Relaxed structures from a DFT study of P on S's site in ZnS (F-43m)

They can include metastable forms and reference structures, such as a clean host or a free molecule. Learned potentials proposed many of the starting structures, and made any amorphous part.

A periodic cell (PS127Zn128, charge +1), relaxed in r2SCAN:
256
Lattice="-10.7804 10.7804 10.7804 10.7804 -10.7804 10.7804 10.7804 10.7804 -10.7804" pbc="T T T"
Zn 10.779 8.188 -8.086
S 9.365 6.968 -6.681
Zn 10.655 5.514 -5.453
Zn 5.391 5.409 -5.382
Zn 8.014 8.224 -5.317
S 12.109 6.725 -4.091
S 6.731 6.764 -4.034
S 9.436 9.497 -4.001
S 6.727 12.144 -4.03
S 4.034 14.825 -4.034
Zn 10.759 2.731 -2.696
Zn 16.18 2.693 -2.685
Zn 8.089 5.403 -2.714
Zn 13.432 5.404 -2.7
Zn 5.381 8.096 -2.684
Zn 10.778 8.092 -2.714
Zn 2.697 10.778 -2.696
Zn 8.076 10.821 -2.662
Zn 5.379 13.482 -2.684
Zn 2.703 16.19 -2.694
S 4.054 1.364 -1.357
S 6.757 4.045 -1.366
S 12.122 4.043 -1.352
S 17.506 4.052 -1.359
S 4.051 6.721 -1.354
S 9.44 6.742 -1.363
S 14.807 6.735 -1.368
S 6.737 9.44 -1.341
S 4.037 12.122 -1.34
S 1.358 14.848 -1.338
S 6.719 14.826 -1.328
Zn 5.422 0.04 -0.009
Zn 10.775 0.001 0.001
Zn 16.174 0.003 0.001
Zn 2.704 2.704 -0.007
Zn 8.101 2.707 -0.009
Zn 13.468 2.69 0.001
Zn 5.407 5.381 -0.01
Zn 10.775 5.4 -0.001
Zn 16.148 5.386 -0.01
Zn 2.706 8.051 -0.005
Zn 8.092 8.086 -0.009
Zn 13.462 8.081 -0.009
Zn 5.389 10.777 0.003
Zn 2.689 13.482 -0.014
Zn 5.37 16.184 0.005
Zn 0.103 16.238 0.076
S 9.428 -1.346 1.347
S 14.832 -1.347 1.349
S 20.198 -1.29 1.333
S 12.125 1.343 1.344
S 1.352 1.369 1.345
S 6.762 1.371 1.348
S 17.503 1.371 1.339
S 4.056 4.044 1.343
S 9.446 4.043 1.344
S 14.806 4.046 1.341
S 1.353 6.718 1.344
S 6.76 6.722 1.338
S 12.122 6.741 1.345
S 4.072 9.385 1.34
S 9.432 9.435 1.344
S 1.415 11.982 1.286
S 1.404 17.749 1.281
S 4.083 -1.284 1.352
S 6.722 12.132 1.356
S 3.999 14.841 1.357
P -0.806 15.087 1.89
Zn -0.202 12.98 2.494
Zn 2.631 16.295 2.57
Zn 5.37 -2.688 2.694
Zn 10.78 -2.688 2.695
Zn 16.19 -2.689 2.701
Zn 2.71 0.039 2.696
Zn 8.082 -0.001 2.696
Zn 13.478 -0.001 2.694
Zn 18.853 0.037 2.696
Zn 0.001 2.705 2.697
Zn 5.406 2.708 2.695
Zn 10.78 2.689 2.696
Zn 16.156 2.706 2.695
Zn 2.707 5.378 2.698
Zn 8.103 5.386 2.696
Zn 13.457 5.384 2.695
Zn -0.001 8.038 2.695
Zn 5.416 8.048 2.695
Zn 10.779 8.092 2.695
Zn 2.716 10.674 2.698
Zn 8.085 10.781 2.69
Zn 5.388 13.511 2.674
Zn -2.62 16.238 2.799
S 0.781 15.095 3.477
S 9.43 -4.04 4.038
S 14.831 -4.034 4.039
S 6.726 -1.347 4.044
S 12.13 -1.345 4.042
S 17.479 -1.283 4.042
S 9.433 1.342 4.046
S -1.351 1.369 4.048
S 14.8 1.369 4.041
S 6.755 4.046 4.05
S 12.115 4.042 4.046
S 17.508 4.043 4.045
S -1.352 6.718 4.049
S 9.438 6.74 4.045
S 6.751 9.413 4.038
S 4.053 12.093 4.004
S 9.429 12.123 4.041
S 6.733 14.824 4.038
S 3.994 17.505 4.025
S 1.362 -1.288 4.058
S 4.06 1.373 4.053
S 1.354 4.045 4.05
S 4.061 6.719 4.051
S 14.801 6.721 4.051
S 1.357 9.377 4.052
S -1.41 11.982 4.111
S -4.034 14.848 4.054
Zn 2.684 -2.671 5.38
Zn 8.075 -2.7 5.377
Zn 13.48 -2.691 5.386
Zn 0 0.039 5.406
Zn 5.391 0.009 5.393
Zn 10.785 0.001 5.389
Zn 16.14 0.04 5.4
Zn -2.703 2.704 5.4
Zn 2.705 2.708 5.401
Zn 8.095 2.693 5.391
Zn 13.463 2.706 5.398
Zn 0.002 5.378 5.403
Zn 5.416 5.386 5.404
Zn 10.786 5.4 5.393
Zn 16.16 5.383 5.395
Zn 2.714 8.043 5.41
Zn -2.701 8.051 5.402
Zn 8.1 8.079 5.403
Zn 0.002 10.674 5.412
Zn 5.421 10.74 5.389
Zn -5.392 10.778 5.393
Zn 10.779 10.78 5.394
Zn -2.71 13.482 5.384
Zn 8.085 13.471 5.383
Zn 2.945 13.171 5.641
S 12.136 -4.06 6.716
S 6.717 -4.045 6.722
S 9.438 -1.365 6.726
S 4.039 -1.341 6.735
S 14.82 -1.342 6.738
S 12.123 1.348 6.749
S 9.439 4.044 6.742
S -4.05 6.721 6.747
S 12.124 6.746 6.747
S 4.046 9.424 6.742
S 9.434 9.434 6.748
S -4.036 12.122 6.733
S 1.308 12.093 6.749
S 6.727 12.127 6.731
S -6.73 14.825 6.73
S -1.339 14.841 6.695
S 4.025 14.837 6.721
S 6.749 1.35 6.752
S 1.357 1.373 6.756
S -1.353 4.044 6.752
S 4.06 4.051 6.756
S 1.355 6.719 6.757
S 6.757 6.732 6.762
S -1.356 9.385 6.768
Zn 8.075 -5.394 8.063
Zn 13.48 -5.397 8.076
Zn 5.38 -2.694 8.076
Zn 10.779 -2.735 8.058
Zn 2.697 0.009 8.087
Zn 8.091 -0.036 8.059
Zn -0.001 2.708 8.102
Zn 5.392 2.699 8.087
Zn 10.809 2.732 8.081
Zn -2.706 5.381 8.103
Zn 2.708 5.386 8.112
Zn 8.138 5.409 8.099
Zn -0.001 8.048 8.112
Zn -5.38 8.096 8.077
Zn 5.405 8.083 8.101
Zn 10.785 8.091 8.105
Zn 2.693 10.74 8.117
Zn -2.693 10.777 8.085
Zn 8.086 10.783 8.089
Zn -5.38 13.482 8.075
S 9.424 -9.409 9.418
S 12.13 -6.737 9.423
S 9.426 -4.059 9.418
S 6.737 -1.352 9.433
S 12.144 -1.404 9.397
S 1.348 -1.347 9.422
S 4.056 1.35 9.445
S 9.481 1.313 9.424
S -6.73 6.764 9.427
S -4.037 9.44 9.433
S 1.342 9.413 9.447
S 6.746 9.433 9.442
S -1.34 12.132 9.418
S 4.035 12.127 9.423
S -1.347 1.371 9.458
S 1.354 4.046 9.451
S 6.769 4.057 9.465
S -1.358 6.722 9.456
S 4.066 6.732 9.453
S 9.467 6.727 9.478
Zn 7.858 2.397 10.554
Zn 10.798 -0.115 10.748
Zn -8.013 8.224 10.71
Zn 10.781 -10.743 10.768
Zn 8.079 -8.075 10.775
Zn 10.779 -5.402 10.771
Zn 8.07 -2.732 10.766
Zn 0 -0.001 10.778
Zn 5.363 -0.036 10.787
Zn -2.705 2.707 10.796
Zn 2.695 2.693 10.791
Zn 0 5.386 10.798
Zn 5.403 5.409 10.834
Zn -2.705 8.086 10.788
Zn 2.707 8.079 10.796
Zn 8.1 8.09 10.796
S 9.429 -6.736 12.125
S 6.722 -4.059 12.122
S 4.03 -1.365 12.134
S 9.426 -1.394 12.122
S 1.35 1.342 12.129
S -1.352 4.043 12.142
S 4.046 4.044 12.135
S -4.059 6.742 12.136
S 1.349 6.74 12.134
S 6.728 1.313 12.177
S 6.782 6.727 12.163
Zn 8.076 -5.402 13.475
Zn 5.362 -2.735 13.475
Zn 8.052 -0.115 13.494
Zn 2.693 0.001 13.481
Zn 0 2.689 13.476
Zn 5.385 2.732 13.505
Zn -2.697 5.4 13.471
Zn 2.697 5.4 13.482
S 6.701 -1.404 14.84
S 1.346 -1.345 14.826
S 4.053 1.348 14.819
S 1.35 4.042 14.811
Zn -5.396 5.404 16.128
Zn 2.69 -2.691 16.176
Zn 2.702 2.706 16.158
Zn -0.001 5.384 16.153
S 4.042 -1.342 17.516
S 1.345 1.369 17.496
S -1.355 4.046 17.502
Zn 2.704 0.04 18.836
Zn -0.001 2.706 18.852
S 1.346 -1.283 20.175

A periodic cell (PS127Zn128, net moment 1 μB), relaxed in r2SCAN:
256
Lattice="-10.7804 10.7804 10.7804 10.7804 -10.7804 10.7804 10.7804 10.7804 -10.7804" pbc="T T T"
Zn 8.173 10.747 -8.119
S 6.762 9.435 -6.751
S 14.812 6.74 -6.736
S 12.102 9.434 -6.725
Zn 16.165 5.394 -5.392
Zn 8.08 8.075 -5.389
Zn 13.46 8.086 -5.388
Zn 10.691 10.747 -5.356
Zn 5.423 10.787 -5.397
S 4.062 9.44 -4.05
S 9.433 4.038 -4.037
S 6.735 6.728 -4.038
S 12.126 6.728 -4.036
S 9.417 9.382 -3.992
S 6.762 12.141 -4.044
S 4.053 14.822 -4.043
Zn 5.385 2.693 -2.692
Zn 10.782 2.693 -2.688
Zn 8.083 5.383 -2.689
Zn 13.477 5.384 -2.691
Zn 5.393 8.085 -2.694
Zn 10.785 8.054 -2.664
Zn 2.708 10.782 -2.702
Zn 8.08 10.779 -2.685
Zn 5.404 13.478 -2.695
Zn 2.7 16.168 -2.697
S 1.354 9.439 -1.356
S 1.352 14.818 -1.353
S 4.032 1.349 -1.345
S 9.432 1.347 -1.341
S 14.832 1.346 -1.345
S 6.732 4.038 -1.342
S 12.134 4.036 -1.339
S 4.042 6.739 -1.349
S 9.429 6.716 -1.326
S 6.735 9.428 -1.338
S 12.126 9.426 -1.338
S 4.052 12.129 -1.35
Zn 5.376 0.002 0.007
Zn 10.784 0.003 0.006
Zn 16.184 -0.003 0
Zn 2.68 2.697 0
Zn 8.08 2.691 0.006
Zn 13.488 2.693 0.007
Zn 18.861 2.696 -0.01
Zn 5.383 5.388 0.002
Zn 10.784 5.376 0.015
Zn 2.697 8.091 -0.004
Zn 8.083 8.079 0.007
Zn 5.391 10.78 0.005
Zn 10.777 10.778 0.005
Zn 2.699 13.474 -0.003
Zn 2.691 18.865 -0.001
S 14.834 -1.347 1.348
S 17.543 1.335 1.349
S 1.322 1.36 1.349
S 4.031 4.042 1.348
S 1.346 6.747 1.341
S 4.041 9.434 1.35
S 1.348 12.128 1.344
S 4.042 14.821 1.349
S 1.349 17.508 1.343
S 4.022 -1.34 1.355
S 9.434 -1.339 1.357
S 6.728 1.348 1.352
S 12.136 1.347 1.352
S 9.43 4.033 1.357
S 14.842 4.035 1.355
S 6.732 6.732 1.352
S 12.134 6.729 1.354
S 9.433 9.427 1.352
S 6.739 12.128 1.351
Zn 5.376 -2.688 2.697
Zn 10.784 -2.689 2.699
Zn 16.184 -2.695 2.693
Zn 2.661 0.006 2.702
Zn 8.079 0.004 2.699
Zn 13.489 0.002 2.697
Zn -0.089 2.728 2.661
Zn 5.375 2.693 2.698
Zn 10.785 2.691 2.699
Zn 16.204 2.688 2.702
Zn 2.68 5.389 2.693
Zn 8.08 5.384 2.699
Zn 13.488 5.383 2.697
Zn -0.003 8.09 2.693
Zn 5.385 8.082 2.697
Zn 10.782 8.078 2.697
Zn 2.693 10.782 2.695
Zn 8.085 10.777 2.697
Zn -0.001 13.474 2.692
Zn 5.391 13.475 2.697
Zn -2.693 16.166 2.693
Zn 2.693 16.166 2.695
Zn 0.003 18.856 2.693
S 9.432 -4.037 4.043
S 14.832 -4.04 4.041
S 6.728 -1.344 4.043
S 12.136 -1.344 4.043
P -1.349 1.347 4.043
S 4.023 1.347 4.043
S 9.432 1.347 4.043
S 14.841 1.347 4.043
S 1.322 4.041 4.03
S 6.728 4.038 4.043
S 12.136 4.038 4.043
S -1.348 6.744 4.043
S 4.032 6.735 4.042
S 9.432 6.731 4.043
S -4.041 9.436 4.043
S 1.344 9.436 4.043
S 6.735 9.429 4.042
S 12.129 9.429 4.043
S -1.348 12.128 4.043
S 4.042 12.128 4.043
S -4.041 14.82 4.043
S 1.344 14.82 4.043
S -1.348 17.512 4.043
S -4.018 4.041 4.056
Zn 10.782 -5.384 5.388
Zn 8.08 -2.689 5.387
Zn 13.488 -2.688 5.388
Zn 5.375 0.002 5.388
Zn 10.785 0.004 5.386
Zn -2.607 2.728 5.424
Zn 2.661 2.688 5.384
Zn 8.079 2.691 5.386
Zn 13.489 2.693 5.388
Zn -5.377 5.389 5.393
Zn 0.004 5.4 5.392
Zn 5.376 5.383 5.388
Zn 10.784 5.384 5.387
Zn -2.693 8.09 5.393
Zn 2.693 8.09 5.39
Zn 8.082 8.078 5.388
Zn -5.39 10.782 5.39
Zn -0.001 10.782 5.393
Zn 5.391 10.78 5.389
Zn 10.779 10.777 5.388
Zn -2.695 13.474 5.393
Zn 2.693 13.474 5.39
Zn -5.389 16.166 5.39
Zn -0.003 16.166 5.393
S 9.433 -6.732 6.733
S 6.732 -4.037 6.733
S 12.134 -4.035 6.732
S 4.03 -1.347 6.737
S 9.43 -1.339 6.729
S 1.322 1.335 6.736
S 6.728 1.347 6.734
S 12.136 1.347 6.734
S 4.022 4.035 6.731
S 9.434 4.033 6.729
S -4.042 6.747 6.744
S 1.349 6.747 6.742
S 6.73 6.729 6.732
S 12.132 6.732 6.733
S -1.349 9.437 6.744
S 4.042 9.435 6.736
S 9.432 9.427 6.733
S -4.045 12.128 6.742
S 1.348 12.128 6.742
S 6.739 12.128 6.734
S 4.041 14.821 6.736
S -1.333 4.094 6.789
Zn 8.083 -5.384 8.078
Zn 13.478 -5.387 8.079
Zn 5.383 -2.693 8.083
Zn 10.785 -2.681 8.071
Zn 2.68 -0.002 8.085
Zn 8.08 0.003 8.08
Zn 0.004 2.697 8.095
Zn 5.376 2.693 8.078
Zn 10.784 2.691 8.08
Zn -2.702 5.421 8.117
Zn 2.691 5.391 8.086
Zn 8.08 5.375 8.071
Zn -5.394 8.091 8.089
Zn 0.001 8.092 8.091
Zn 5.387 8.081 8.079
Zn 10.781 8.079 8.078
Zn -2.698 10.782 8.092
Zn 2.699 10.782 8.089
Zn 8.087 10.778 8.081
Zn 5.391 13.475 8.081
S 6.735 -6.734 9.423
S 12.126 -6.732 9.424
S 4.042 -4.044 9.434
S 9.429 -4.021 9.411
S 6.732 -1.343 9.428
S -1.348 1.347 9.439
S 4.032 1.346 9.431
S 9.432 1.347 9.427
S -4.042 4.049 9.442
S 1.349 4.047 9.443
S 6.73 4.036 9.425
S -6.739 6.739 9.434
S 4.042 6.737 9.432
S 9.436 6.716 9.411
S -4.05 9.439 9.441
S 1.352 9.437 9.438
S 6.738 9.426 9.424
S 12.129 9.428 9.423
S -1.345 6.759 9.455
Zn 10.785 -5.359 10.749
Zn 8.079 8.054 10.749
Zn 5.393 -5.39 10.78
Zn 2.697 -2.699 10.787
Zn 8.083 -2.688 10.775
Zn 5.385 0.001 10.777
Zn 10.782 0.002 10.774
Zn -2.693 2.697 10.785
Zn 2.693 2.695 10.785
Zn 8.082 2.693 10.774
Zn -5.394 5.394 10.787
Zn 0.001 5.396 10.788
Zn 5.387 5.384 10.777
Zn 10.781 5.383 10.775
Zn -2.701 8.1 10.795
Zn 2.7 8.087 10.783
S 9.417 -6.687 12.077
S 6.735 -4.033 12.124
S 4.041 -1.346 12.13
S 9.433 -1.343 12.122
S 1.344 1.347 12.131
S 6.735 1.347 12.124
S -1.349 4.048 12.133
S 4.042 4.041 12.13
S 9.432 4.038 12.122
S -4.05 6.746 12.134
S 1.352 6.743 12.133
S 6.738 6.728 12.122
S 9.448 9.381 12.077
Zn 8.08 -5.381 13.474
Zn 5.391 -2.691 13.476
Zn 2.693 0 13.477
Zn 8.085 0.002 13.473
Zn -0.001 2.698 13.478
Zn 5.391 2.693 13.476
Zn -2.698 5.397 13.478
Zn 2.699 5.394 13.477
S 4.052 -4.045 14.824
S -1.348 1.347 14.823
S 4.042 1.347 14.823
S -4.045 4.046 14.824
S 1.349 4.046 14.823
Zn 2.699 -2.699 16.169
Zn -2.695 2.698 16.169
Zn 2.693 2.695 16.169
S 4.042 -1.346 17.516
S 1.344 1.348 17.515
S 4.041 4.04 17.517
Zn 2.693 0 18.861
Zn -0.003 2.697 18.861
S -1.348 1.347 20.207
Zn 0.004 -0.002 21.551

A periodic cell (PS127Zn128, charge -1), relaxed in r2SCAN:
256
Lattice="-10.7804 10.7804 10.7804 10.7804 -10.7804 10.7804 10.7804 10.7804 -10.7804" pbc="T T T"
Zn 8.087 10.769 -8.087
S 9.421 6.756 -6.72
S 6.732 9.438 -6.732
S 12.126 9.432 -6.739
S 9.431 12.126 -6.739
Zn 5.386 5.388 -5.386
Zn 16.165 5.39 -5.392
Zn 8.087 8.089 -5.386
Zn 13.471 8.081 -5.394
Zn 5.388 10.782 -5.388
Zn 10.78 10.775 -5.392
S 4.051 14.825 -4.052
S 4.033 4.044 -4.033
S 14.832 4.041 -4.033
S 6.732 6.743 -4.037
S 12.126 6.736 -4.043
S 4.039 9.436 -4.04
S 9.431 9.442 -4.033
S 6.737 12.131 -4.04
Zn 16.175 2.694 -2.69
Zn 2.69 5.391 -2.69
Zn 8.087 5.388 -2.707
Zn 13.473 5.39 -2.7
Zn 5.388 8.087 -2.693
Zn 10.78 8.083 -2.7
Zn 2.691 10.784 -2.691
Zn 8.084 10.785 -2.69
Zn 5.384 13.476 -2.693
Zn 2.699 16.168 -2.699
S 1.365 14.834 -1.365
S 9.434 1.349 -1.35
S 14.825 1.347 -1.344
S 4.044 1.351 -1.348
S 1.343 4.042 -1.343
S 6.738 4.044 -1.35
S 12.126 4.041 -1.35
S 4.04 6.738 -1.344
S 9.431 6.737 -1.35
S 14.82 6.735 -1.348
S 1.345 9.434 -1.346
S 6.737 9.435 -1.344
S 12.125 9.431 -1.348
S 4.041 12.13 -1.346
Zn 5.394 0.005 -0.001
Zn 10.779 0.001 -0.002
Zn 2.694 2.693 0.001
Zn 8.087 2.697 -0.004
Zn 13.474 2.696 -0.002
Zn 18.867 2.691 0.002
Zn -0.002 5.394 0.002
Zn 5.391 5.39 -0.002
Zn 10.778 5.388 -0.004
Zn 2.692 8.091 0
Zn 8.085 8.085 -0.002
Zn 13.47 8.081 -0.001
Zn -0.002 10.806 0.002
Zn 5.384 10.783 0
Zn 2.669 13.477 0.002
Zn 8.081 13.477 0.002
Zn -0.041 16.13 0.041
Zn 5.378 16.169 0.002
Zn -0.002 21.549 0.002
S 4.051 -1.338 1.346
S 9.432 -1.347 1.348
S 14.813 -1.338 1.349
S 1.346 1.345 1.346
S 17.519 1.345 1.349
S 6.741 1.352 1.348
S 12.123 1.352 1.347
S -1.348 4.043 1.348
S 4.042 4.043 1.348
S 9.432 4.043 1.348
S 14.823 4.043 1.348
S 1.346 6.74 1.349
S 6.741 6.734 1.347
S 12.123 6.734 1.348
S -1.348 9.439 1.348
S 4.051 9.424 1.349
S 9.432 9.433 1.348
S 6.735 12.129 1.349
P -1.348 14.823 1.348
S 4.036 14.823 1.348
S 1.365 17.536 1.337
S -1.348 20.207 1.348
S 1.365 12.11 1.359
Zn 5.384 -2.697 2.695
Zn 10.782 -2.696 2.695
Zn 16.166 -2.691 2.693
Zn 2.692 -0.005 2.695
Zn 8.085 0.001 2.698
Zn 13.47 0.005 2.696
Zn -0.002 2.691 2.694
Zn 5.391 2.696 2.698
Zn 10.778 2.697 2.699
Zn 16.171 2.693 2.695
Zn -2.694 5.394 2.694
Zn 2.694 5.392 2.695
Zn 8.087 5.388 2.699
Zn 13.474 5.39 2.698
Zn -0.002 8.097 2.694
Zn 5.394 8.081 2.696
Zn 10.779 8.085 2.698
Zn -2.694 10.806 2.694
Zn 2.699 10.776 2.693
Zn 8.083 10.781 2.695
Zn -0.042 13.516 2.654
Zn 5.378 13.477 2.694
Zn -2.655 16.13 2.654
Zn 2.669 16.169 2.694
Zn -0.002 18.84 2.694
S 14.817 -4.037 4.048
S 6.737 -1.35 4.04
S 12.125 -1.345 4.043
S 4.04 1.347 4.04
S 9.431 1.349 4.045
S 14.82 1.351 4.043
S -4.039 4.042 4.039
S 1.343 4.043 4.039
S 6.738 4.041 4.045
S 12.126 4.044 4.045
S -1.347 6.74 4.042
S 4.044 6.735 4.043
S 9.434 6.737 4.045
S -4.042 9.434 4.041
S 1.352 9.428 4.048
S 6.74 9.431 4.043
S 4.047 12.123 4.048
S 6.735 14.822 4.042
S 4.041 17.517 4.041
S -1.337 12.11 4.061
S -4.061 14.834 4.061
S 1.365 14.812 4.061
Zn 10.782 -5.391 5.39
Zn 8.084 -2.7 5.386
Zn 13.473 -2.693 5.392
Zn 5.388 -0.002 5.389
Zn 10.78 0.002 5.396
Zn -2.695 2.693 5.39
Zn 2.69 2.694 5.386
Zn 8.087 2.697 5.402
Zn 13.473 2.695 5.396
Zn -5.386 5.391 5.386
Zn -0.001 5.392 5.39
Zn 5.392 5.39 5.396
Zn 10.778 5.388 5.402
Zn -2.696 8.091 5.388
Zn 2.696 8.084 5.392
Zn 8.085 8.083 5.396
Zn -5.387 10.785 5.386
Zn -0.003 10.776 5.395
Zn 5.391 10.779 5.392
Zn -2.694 13.477 5.365
Zn 2.699 13.478 5.394
Zn -0.002 16.169 5.365
S 9.432 -6.738 6.738
S 6.737 -4.045 6.736
S 12.125 -4.042 6.74
S 4.039 -1.35 6.735
S 9.431 -1.357 6.729
S 1.344 1.347 6.736
S 6.732 1.342 6.733
S 12.126 1.349 6.739
S -1.348 4.043 6.738
S 4.033 4.041 6.729
S 9.432 4.043 6.745
S -4.04 6.738 6.736
S 1.347 6.735 6.74
S 6.739 6.736 6.739
S 12.133 6.743 6.733
S -6.736 9.436 6.735
S -1.347 9.424 6.747
S 4.045 9.43 6.741
S 9.434 9.442 6.729
S -4.042 12.13 6.737
S 1.352 12.123 6.743
S 6.74 12.128 6.74
S -1.348 14.823 6.731
Zn 10.779 -8.087 8.086
Zn 8.085 -5.388 8.086
Zn 5.388 -2.697 8.084
Zn 10.78 -2.69 8.088
Zn 2.693 -0.002 8.084
Zn 8.087 -0.004 8.082
Zn 0.002 2.696 8.086
Zn 5.386 2.698 8.082
Zn 10.778 2.697 8.111
Zn -2.698 5.39 8.086
Zn 2.7 5.39 8.088
Zn 8.086 5.389 8.111
Zn -5.389 8.087 8.084
Zn 0 8.081 8.09
Zn 5.394 8.081 8.09
Zn 10.777 8.089 8.082
Zn -8.084 10.782 8.084
Zn -2.696 10.783 8.08
Zn 2.696 10.779 8.087
Zn 8.085 10.775 8.088
Zn -5.388 13.476 8.08
Zn -0.002 13.477 8.074
S 9.434 -9.435 9.434
S 6.741 -6.737 9.437
S 9.431 -4.04 9.434
S 6.732 -1.353 9.428
S 4.037 1.342 9.428
S 9.421 1.33 9.415
S -1.348 1.352 9.437
S -4.046 4.044 9.434
S 1.349 4.041 9.434
S 6.719 4.032 9.415
S -6.733 6.743 9.428
S -1.348 6.734 9.437
S 4.043 6.736 9.435
S 9.443 6.756 9.415
S -9.428 9.438 9.428
S -4.04 9.435 9.433
S 1.347 9.431 9.436
S 6.739 9.432 9.435
Zn 5.391 -5.388 10.781
Zn 8.087 -2.683 10.782
Zn 0.002 0.001 10.781
Zn 5.386 -0.004 10.783
Zn 2.707 2.697 10.782
Zn 8.126 2.736 10.822
Zn 0.003 5.388 10.782
Zn 5.415 5.389 10.782
Zn -8.082 8.089 10.783
Zn -2.698 8.085 10.781
Zn 2.7 8.083 10.781
Zn 8.086 8.06 10.782
Zn 5.392 10.775 10.781
S 6.738 -4.04 12.127
S 4.033 -1.357 12.127
S 1.349 1.349 12.127
S 6.719 1.33 12.117
S -1.348 4.043 12.128
S 4.049 4.043 12.128
S -4.046 6.737 12.127
S 1.349 6.737 12.13
S 6.719 6.756 12.139
Zn 5.392 -2.69 13.476
Zn 2.7 0.002 13.476
Zn 0.003 2.697 13.474
Zn 5.415 2.697 13.474
Zn -2.7 5.388 13.474
Zn 2.707 5.389 13.474
S 4.044 -4.042 14.82
S 1.347 -1.345 14.82
S 4.043 1.349 14.822
S -1.348 1.352 14.819
S 1.349 4.044 14.822
S -1.348 6.734 14.819
Zn 2.696 -2.693 16.169
Zn 0.001 0.005 16.166
Zn -2.698 2.696 16.17
Zn 2.7 2.695 16.169
S 1.347 1.351 17.516
